Relaxed structures: I4/mcm CuAl2(110) on P-3m1 BaMg2Sb2(0001)

1 cell of CuAl2(110) on 1 of BaMg2Sb2(0001), with [1-11] along [11-20]; the film is strained by −0.3% and −2.4% in the plane and +1.1% along its normal. The learned potential PET-MAD placed the film on the substrate, for up to three pairs of terminations. DFT then relaxed up to 6 Å on each side of the interface, with the rest of the substrate held and the rest of the film rigid, and the same atoms of each slab alone.

The interface (12 Al, 3 Ba, 6 Cu, 6 Mg and 6 Sb atoms), relaxed in r2SCAN+rVV10:
33
Lattice="4.7759 0 0 -2.3879 4.136 0 0 0 50.4" pbc="T T F"
Mg 2.384 1.381 7.483
Sb -0.002 2.758 8.016
Ba 0.001 0.003 10.321
Sb 2.388 1.379 12.503
Mg 0 2.757 13.381
Mg 2.388 1.379 15.399
Sb 0 2.757 16.277
Ba 0 0 18.464
Sb 2.388 1.379 20.652
Mg 0 2.757 21.53
Mg 2.388 1.379 23.548
Sb 0 2.757 24.425
Ba 0.003 0.005 26.603
Sb 2.396 1.389 28.751
Mg 0.013 2.775 29.808
Al 2.544 1.482 31.513
Cu 0.166 1.492 32.268
Cu -1.021 3.552 32.274
Al 1.369 3.558 32.956
Al 1.417 0.841 34.375
Al -1.034 2.172 34.398
Al 1.396 3.578 35.712
Cu 0.202 1.513 36.523
Cu -0.993 3.579 36.528
Al 2.589 1.509 37.315
Al 0.163 0.112 38.637
Al 0.241 2.914 38.639
Al 2.584 1.51 40.027
Cu 0.195 1.511 40.758
Cu -0.998 3.578 40.756
Al 1.388 3.577 41.683
Al 1.397 0.829 42.918
Al -1.02 2.191 42.915

The strained slab of I4/mcm CuAl2(110) alone (12 Al and 6 Cu atoms), relaxed in r2SCAN+rVV10:
18
Lattice="4.7759 0 0 -2.3879 4.136 0 0 0 25.6" pbc="T T F"
Al 2.59 1.523 7.19
Cu 0.202 1.522 7.692
Cu -0.992 3.591 7.702
Al 1.396 3.591 8.452
Al 1.419 0.854 9.825
Al -1.011 2.188 9.824
Al 1.398 3.587 11.167
Cu 0.205 1.519 11.952
Cu -0.99 3.587 11.955
Al 2.594 1.517 12.744
Al 0.168 0.12 14.066
Al 0.245 2.922 14.067
Al 2.588 1.518 15.455
Cu 0.199 1.519 16.186
Cu -0.993 3.586 16.184
Al 1.393 3.585 17.112
Al 1.402 0.837 18.347
Al -1.015 2.199 18.344

The interface (12 Al, 3 Ba, 6 Cu, 6 Mg and 6 Sb atoms), relaxed in r2SCAN+rVV10:
33
Lattice="4.7759 0 0 -2.3879 4.136 0 0 0 50.4" pbc="T T F"
Mg 2.384 1.381 7.665
Sb -0.002 2.758 8.198
Ba 0.001 0.003 10.503
Sb 2.388 1.379 12.685
Mg 0 2.757 13.563
Mg 2.388 1.379 15.581
Sb 0 2.757 16.459
Ba 0 0 18.646
Sb 2.388 1.379 20.834
Mg 0 2.757 21.712
Mg 2.388 1.379 23.73
Sb 0 2.757 24.607
Ba 0.002 0.031 26.77
Sb 2.382 1.429 28.921
Mg -0.034 2.777 29.901
Al 2.012 1.124 31.684
Al 2.089 3.961 31.793
Al -0.341 2.545 32.846
Cu 2.028 2.519 33.831
Cu 3.221 0.462 33.861
Al 0.836 0.452 34.593
Al 3.233 1.843 35.982
Al 0.769 3.159 35.975
Al 0.818 0.422 37.305
Cu 3.205 0.422 38.103
Cu 2.01 2.49 38.101
Al -0.376 2.49 38.88
Al 1.992 1.098 40.214
Al 2.031 3.88 40.214
Al -0.375 2.491 41.596
Cu 3.207 0.421 42.338
Cu 2.013 2.49 42.335
Al 0.819 0.423 42.801

The strained slab of I4/mcm CuAl2(110) alone (12 Al and 6 Cu atoms), relaxed in r2SCAN+rVV10:
18
Lattice="4.7759 0 0 -2.3879 4.136 0 0 0 25.6" pbc="T T F"
Al 1.992 1.158 7.258
Al 2.021 3.956 7.258
Al -0.381 2.557 8.476
Cu 3.201 0.489 9.42
Cu 2.008 2.557 9.412
Al 0.813 0.489 10.111
Al 3.243 1.893 11.537
Al 0.778 3.222 11.538
Al 0.819 0.488 12.852
Cu 3.206 0.488 13.65
Cu 2.012 2.556 13.648
Al -0.375 2.557 14.428
Al 1.994 1.165 15.762
Al 2.032 3.946 15.761
Al -0.374 2.558 17.144
Cu 3.208 0.488 17.886
Cu 2.014 2.556 17.882
Al 0.82 0.49 18.349
